Relaxed point defects in SrCa2O3 (P-3m1)

Each is one defect in a periodic cell, named by the atoms that it adds and removes. Nearby atoms may have rearranged, and its site needn't be the most stable one. Unless it was free, the lattice is the bulk crystal's, which may come from another functional.

One interstitial F atom (Ca18FO27Sr9, charge -1), loosely relaxed in r2SCAN:
55
Lattice="-10.4221 0 0 -5.2111 -9.0258 0 -5.2111 3.0086 8.5348" pbc="T T T"
Sr -6.953 -6.027 0.014
Sr -8.696 -3.006 0.014
Sr -5.206 -3.003 0.015
F -12.165 -7.021 0.796
O -6.95 -8.024 1.533
O -8.67 -5.006 1.538
O -5.228 -5.007 1.536
O -10.424 -2.007 1.533
O -6.95 -2.025 1.538
O -3.474 -2.006 1.532
O -14.152 -8.171 1.625
O -10.174 -8.165 1.629
O -12.159 -4.729 1.634
Ca -15.648 -7.042 2.905
Ca -12.157 -7.018 2.934
Ca -8.669 -7.041 2.904
Ca -13.889 -3.987 2.904
Ca -10.432 -3.987 2.904
Ca -6.948 -4.012 2.909
Ca -12.161 -1.005 2.896
Ca -8.711 -1.004 2.905
Ca -5.187 -1.007 2.903
O -17.372 -6.033 4.267
O -13.885 -6.023 4.263
O -10.434 -6.024 4.263
O -15.622 -3.001 4.267
O -12.162 -2.977 4.313
O -8.699 -3.002 4.266
O -13.869 -0.018 4.311
O -10.453 -0.017 4.312
O -6.948 0.011 4.264
Ca -15.638 -5.014 5.61
Ca -12.161 -5.012 5.629
Ca -8.685 -5.014 5.614
Ca -13.89 -2.001 5.637
Ca -10.431 -2.002 5.634
Ca -6.951 -2.012 5.614
Ca -12.161 0.993 5.636
Ca -8.689 1.001 5.625
Ca -5.21 1.001 5.626
O -17.371 -4.014 6.773
O -6.95 2.001 6.949
O -13.886 -4.011 6.995
O -10.438 -4.01 6.995
O -15.627 -0.995 6.995
O -12.159 -1.003 7.034
O -8.696 -0.994 6.996
O -13.902 1.992 6.995
O -10.42 1.993 6.995
Sr -15.585 -2.98 8.506
Sr -8.741 -2.981 8.503
Sr -6.95 0.018 8.531
Sr -12.164 2.948 8.506
Sr -8.667 2.996 8.529
Sr -5.235 2.995 8.528

One interstitial F atom (Ca18FO27Sr9, charge +1), loosely relaxed in r2SCAN:
55
Lattice="-10.4221 0 0 -5.2111 -9.0258 0 -5.2111 3.0086 8.5348" pbc="T T T"
Sr -12.128 -8.972 0.002
Sr -13.838 -5.993 0.025
Sr -10.396 -5.958 0.004
Sr -12.095 -2.983 0.022
Sr -8.662 -2.971 0.001
Sr -5.195 -2.943 0.007
O -10.4 -7.977 1.537
O -6.913 -7.909 1.495
O -12.15 -4.97 1.538
O -5.224 -4.991 1.5
O -3.457 -1.957 1.532
O -10.377 -1.915 1.503
O -6.931 -1.949 1.543
O -13.882 -7.984 1.563
O -8.688 -4.939 1.556
Ca -12.267 -0.8 2.699
Ca -14.006 -4.026 2.811
Ca -12.136 -6.965 2.916
Ca -15.621 -6.9 2.852
Ca -8.697 -6.921 2.898
Ca -6.961 -3.957 2.908
Ca -10.43 -3.92 2.934
Ca -8.618 -0.998 2.871
Ca -5.208 -0.95 2.905
O -5.2 -2.966 4.248
O -11.614 -2.257 4.181
O -3.441 0.069 4.236
O -17.335 -5.992 4.258
O -13.905 -6.024 4.271
O -10.392 -5.98 4.293
O -12.457 -3.436 4.315
O -8.621 -2.947 4.301
O -6.941 0.044 4.276
F -10.34 0.132 4.258
Ca -15.601 -4.966 5.628
Ca -8.64 -4.976 5.63
Ca -13.827 -1.96 5.607
Ca -6.869 -1.968 5.64
Ca -5.161 1.022 5.629
Ca -12.119 -5.123 5.731
Ca -12.183 1.071 5.656
Ca -8.586 1.072 5.68
Ca -10.22 -1.992 5.841
O -17.344 -3.97 7.007
O -13.876 -3.981 7.015
O -10.389 -3.972 7.003
O -15.566 -0.968 6.977
O -12.094 -0.939 6.992
O -8.611 -0.914 7.035
O -13.848 2.043 6.984
O -10.397 2.027 6.974
O -6.923 2.003 7.038
Sr -20.79 -5.969 8.531
Sr -13.912 -5.955 8.512
Sr -12.169 -2.94 8.516

One interstitial F atom (Ca18FO27Sr9, charge +3, atomic moments summing to 1.7 μB), loosely relaxed in r2SCAN:
55
Lattice="-10.4221 0 0 -5.2111 -9.0258 0 -5.2111 3.0086 8.5348" pbc="T T T"
Sr -13.927 -6.159 0.084
Sr -12.066 -2.919 0.07
O -10.466 -8.001 1.513
O -6.972 -8.008 1.514
O -12.194 -4.996 1.487
O -8.728 -4.992 1.512
O -5.25 -5.002 1.475
O -6.966 -1.997 1.515
O -3.504 -1.978 1.474
O -13.928 -8.068 1.574
O -10.409 -1.963 1.564
Ca -15.7 -6.936 2.821
Ca -13.938 -3.985 2.837
Ca -12.264 -0.988 2.82
Ca -12.161 -6.981 2.852
Ca -8.715 -7.005 2.871
Ca -10.457 -4.029 2.852
Ca -6.965 -4.018 2.852
Ca -8.67 -1.02 2.864
Ca -5.213 -0.987 2.852
F -10.526 0.059 4.144
O -10.459 -5.998 4.24
O -6.966 -6.016 4.23
O -13.941 -5.947 4.178
O -12.234 -2.998 4.183
O -8.727 -3.031 4.219
O -5.257 -2.983 4.217
O -6.96 0.042 4.226
O -3.487 0.014 4.23
Ca -15.677 -4.978 5.585
Ca -12.197 -4.985 5.586
Ca -8.716 -5.03 5.611
Ca -10.65 -2.198 5.564
Ca -13.945 -1.987 5.586
Ca -6.893 -2.047 5.578
Ca -12.24 1.049 5.629
Ca -5.213 1.035 5.613
Ca -8.638 1.321 5.564
O -8.919 -0.846 6.01
O -13.934 -3.989 6.938
O -12.164 -0.995 6.924
O -10.434 2.01 6.927
O -17.412 -3.997 6.958
O -10.458 -4 6.964
O -15.672 -0.977 6.953
O -13.907 2.011 6.978
O -6.977 2.034 6.963
O -8.532 -1.12 7.315
Sr -17.382 -6.019 8.505
Sr -13.93 -5.971 8.5
Sr -10.45 -6.004 8.51
Sr -15.664 -2.991 8.488
Sr -12.214 -3.001 8.497
Sr -13.904 0.008 8.502
Sr -10.481 0.033 8.512

One interstitial F atom (Ca18FO27Sr9, atomic moments summing to 0.9 μB), loosely relaxed in r2SCAN:
55
Lattice="-10.4221 0 0 -5.2111 -9.0258 0 -5.2111 3.0086 8.5348" pbc="T T T"
Sr -10.442 -6.023 0.017
Sr -6.983 -6.02 0.007
Sr -8.688 -3.011 0.017
Sr -5.227 -2.981 0.007
Sr -6.954 0.002 0.007
F -12.384 -6.917 0.996
O -6.934 -8.025 1.523
O -8.673 -5.013 1.543
O -5.2 -5.023 1.521
O -10.426 -1.997 1.539
O -6.945 -2.019 1.543
O -3.468 -2.015 1.523
O -14.154 -8.285 1.568
O -10.234 -8.131 1.602
O -12.063 -4.677 1.569
Ca -15.652 -7.034 2.899
Ca -8.654 -7.048 2.898
Ca -13.888 -3.991 2.896
Ca -10.37 -3.986 2.935
Ca -6.925 -4.026 2.9
Ca -8.678 -1.067 2.941
Ca -12.157 -1.004 2.888
Ca -5.173 -1.016 2.899
Ca -12.07 -7.063 3.081
O -13.868 -6.036 4.232
O -17.351 -6.034 4.26
O -10.402 -6.016 4.279
O -15.611 -3.018 4.259
O -12.155 -2.995 4.288
O -8.674 -3.016 4.276
O -13.872 -0.015 4.298
O -10.431 -0.011 4.287
O -6.941 -0.015 4.275
Ca -15.634 -5.014 5.625
Ca -12.175 -4.991 5.629
Ca -8.658 -5.03 5.616
Ca -13.893 -2.008 5.641
Ca -10.458 -1.987 5.618
Ca -6.921 -2.023 5.618
Ca -12.157 0.997 5.64
Ca -8.712 1.003 5.63
Ca -5.169 0.976 5.637
O -17.373 -4.012 6.86
O -6.951 2.006 6.927
O -13.905 -4.009 7
O -10.45 -4.016 6.971
O -15.626 -1.005 7.003
O -12.154 -1.007 7.022
O -8.695 -0.978 6.97
O -13.894 1.997 7.002
O -10.43 2.009 7
Sr -8.807 -2.938 8.39
Sr -10.491 -6.039 8.454
Sr -6.963 0.062 8.464
Sr -8.683 3.006 8.525

One interstitial F atom (Ca18FO27Sr9, charge +2, atomic moments summing to 0.9 μB), loosely relaxed in r2SCAN:
55
Lattice="-10.4221 0 0 -5.2111 -9.0258 0 -5.2111 3.0086 8.5348" pbc="T T T"
Sr -12.129 -8.97 0.001
Sr -13.834 -5.997 0.023
Sr -10.398 -5.969 0.005
Sr -12.108 -2.979 0.025
Sr -5.199 -2.934 0
O -10.395 -7.975 1.534
O -6.913 -7.907 1.496
O -5.225 -4.989 1.498
O -8.687 -4.935 1.546
O -6.935 -1.951 1.543
O -3.453 -1.951 1.535
O -13.886 -7.986 1.564
O -12.15 -4.957 1.557
O -10.406 -1.912 1.563
Ca -12.27 -0.775 2.696
Ca -14.027 -4.032 2.796
Ca -12.138 -6.971 2.912
Ca -15.616 -6.902 2.861
Ca -8.687 -6.927 2.894
Ca -10.363 -3.979 2.918
Ca -6.95 -3.957 2.909
Ca -8.601 -0.984 2.877
Ca -5.211 -0.944 2.901
O -5.196 -2.959 4.245
O -11.648 -2.309 4.179
O -3.435 0.062 4.243
O -17.337 -5.992 4.257
O -13.894 -6.012 4.268
O -10.391 -5.975 4.292
O -12.465 -3.433 4.321
O -8.634 -2.946 4.296
O -6.94 0.048 4.279
F -10.354 0.114 4.266
Ca -15.604 -4.97 5.62
Ca -8.63 -4.976 5.635
Ca -6.872 -1.966 5.639
Ca -13.891 -1.932 5.624
Ca -5.165 1.023 5.632
Ca -12.107 -5.147 5.744
Ca -12.182 1.084 5.663
Ca -8.595 1.074 5.676
Ca -10.195 -1.979 5.835
O -17.34 -3.965 7.006
O -13.857 -3.978 6.982
O -10.389 -3.966 6.997
O -15.565 -0.967 6.99
O -12.091 -0.949 6.964
O -8.612 -0.921 7.036
O -13.858 2.045 6.992
O -10.395 2.036 6.972
O -6.919 1.999 7.039
Sr -20.787 -5.965 8.531
Sr -13.912 -5.954 8.511
Sr -12.159 -2.941 8.507
Sr -13.865 0.049 8.531
